Relaxed structures: Fm-3m Au(111) on I41/amd BaCu2O2(100)

8 cells of Au(111) on 1 of BaCu2O2(100), with [10-1] along [010]; the film is strained by −0.4% and −2.1% in the plane and +1.8% along its normal. The learned potential PET-MAD placed the film on the substrate, for up to three pairs of terminations. DFT then relaxed up to 6 Å on each side of the interface, with the rest of the substrate held and the rest of the film rigid, and the same atoms of each slab alone.

The interface (Au40Ba14Cu28O28), relaxed in r2SCAN+rVV10:
110
Lattice="5.6927 0 0 0 10.027 0 0 0 44.8" pbc="T T F"
Cu 0.001 0.517 7.233
Ba 2.846 2.363 7.601
O 5.691 2.365 7.614
Ba 0.003 5.028 7.616
Cu 1.424 8.655 7.631
Cu 4.264 8.655 7.635
O 2.842 4.833 7.775
O 5.691 7.541 7.774
O 2.844 9.768 7.812
Cu 2.846 6.012 9.134
Cu 5.692 1.603 9.352
O 5.69 0.151 10.533
O 2.845 2.545 10.456
Cu 1.413 3.698 10.452
Cu 4.274 3.699 10.451
O 5.691 4.87 10.465
O 2.847 7.3 10.458
Ba 0 7.489 10.501
Ba 2.847 9.96 10.513
Cu 0 1.253 11.956
Cu 2.846 6.267 11.956
O 0 2.403 13.379
Ba 2.846 2.507 13.379
Ba 0 5.013 13.379
O 2.846 5.117 13.379
O 0 7.624 13.379
Cu 1.423 8.774 13.379
Cu 4.269 8.774 13.379
O 2.846 9.923 13.379
Cu 0 1.253 14.802
Cu 2.846 6.267 14.802
Ba 2.846 0 16.225
O 0 0.104 16.225
O 2.846 2.61 16.225
Cu 1.423 3.76 16.225
Cu 4.269 3.76 16.225
O 0 4.91 16.225
O 2.846 7.417 16.225
Ba 0 7.52 16.225
Cu 0 1.253 17.648
Cu 2.846 6.267 17.648
O 0 2.403 19.071
Ba 2.846 2.507 19.071
Ba 0 5.013 19.071
O 2.846 5.117 19.071
O 0 7.624 19.071
Cu 1.423 8.774 19.071
Cu 4.269 8.774 19.071
O 2.846 9.923 19.071
Cu 5.691 1.233 20.461
Cu 2.844 6.273 20.481
O 5.689 0.102 21.885
O 2.844 2.592 21.89
Cu 1.421 3.744 21.936
Cu 4.263 3.75 21.938
O 5.691 4.893 21.914
O 2.838 7.395 21.916
Ba 2.845 10 21.948
Ba 5.691 7.517 21.958
Cu 0.001 1.376 23.19
Cu 2.853 6.093 23.204
O 2.873 4.924 24.53
O 0.006 2.431 24.655
O 0.002 7.699 24.696
O 2.849 9.848 24.691
Ba 2.852 2.47 24.773
Ba 0.003 5.116 24.796
Cu 1.393 8.819 25.064
Cu 4.305 8.82 25.067
Cu 0.009 0.918 25.775
Au 0.019 9.204 27.604
Au 2.865 9.216 27.613
Au 1.452 6.729 27.717
Au 4.277 6.729 27.718
Au 1.448 1.742 27.819
Au 4.275 1.744 27.82
Au 2.863 4.268 27.763
Au 0.018 4.241 27.908
Au 1.443 0.023 30.145
Au 4.287 0.023 30.145
Au 0.019 7.589 30.135
Au 0.018 2.537 30.247
Au 2.864 2.555 30.196
Au 1.449 5.088 30.222
Au 4.28 5.088 30.222
Au 2.865 7.592 30.156
Au 0.019 0.894 32.575
Au 2.865 0.894 32.575
Au 1.442 3.401 32.575
Au 4.289 3.401 32.575
Au 0.019 5.907 32.575
Au 2.865 5.907 32.575
Au 1.442 8.414 32.575
Au 4.289 8.414 32.575
Au 1.444 1.73 34.993
Au 4.29 1.73 34.993
Au 0.021 4.237 34.993
Au 2.867 4.237 34.993
Au 1.444 6.743 34.993
Au 4.29 6.743 34.993
Au 0.021 9.25 34.993
Au 2.867 9.25 34.993
Au 1.446 0.065 37.473
Au 4.292 0.065 37.473
Au 0.023 2.572 37.473
Au 2.869 2.572 37.473
Au 1.446 5.078 37.473
Au 4.292 5.078 37.473
Au 0.023 7.585 37.473
Au 2.869 7.585 37.473

The strained slab of Fm-3m Au(111) alone (Au40), relaxed in r2SCAN+rVV10:
40
Lattice="5.6927 0 0 0 10.027 0 0 0 23.04" pbc="T T F"
Au 1.449 1.745 6.718
Au 4.296 1.745 6.718
Au 0.026 4.252 6.718
Au 2.872 4.252 6.718
Au 1.449 6.759 6.718
Au 4.295 6.759 6.718
Au 0.026 9.266 6.718
Au 2.872 9.265 6.718
Au 1.446 0.075 9.143
Au 4.293 0.075 9.143
Au 0.023 2.582 9.143
Au 2.87 2.582 9.143
Au 1.447 5.089 9.143
Au 4.293 5.089 9.143
Au 0.023 7.596 9.143
Au 2.869 7.596 9.143
Au 0.023 0.91 11.522
Au 2.869 0.91 11.522
Au 1.446 3.417 11.522
Au 4.292 3.417 11.522
Au 0.023 5.923 11.522
Au 2.869 5.923 11.522
Au 1.446 8.43 11.522
Au 4.292 8.43 11.522
Au 1.447 1.746 13.94
Au 4.294 1.746 13.94
Au 0.024 4.253 13.94
Au 2.871 4.253 13.94
Au 1.447 6.759 13.94
Au 4.294 6.759 13.94
Au 0.024 9.266 13.94
Au 2.871 9.266 13.94
Au 1.449 0.081 16.42
Au 4.296 0.081 16.42
Au 0.026 2.588 16.42
Au 2.873 2.588 16.42
Au 1.449 5.094 16.42
Au 4.296 5.094 16.42
Au 0.026 7.601 16.42
Au 2.873 7.601 16.42
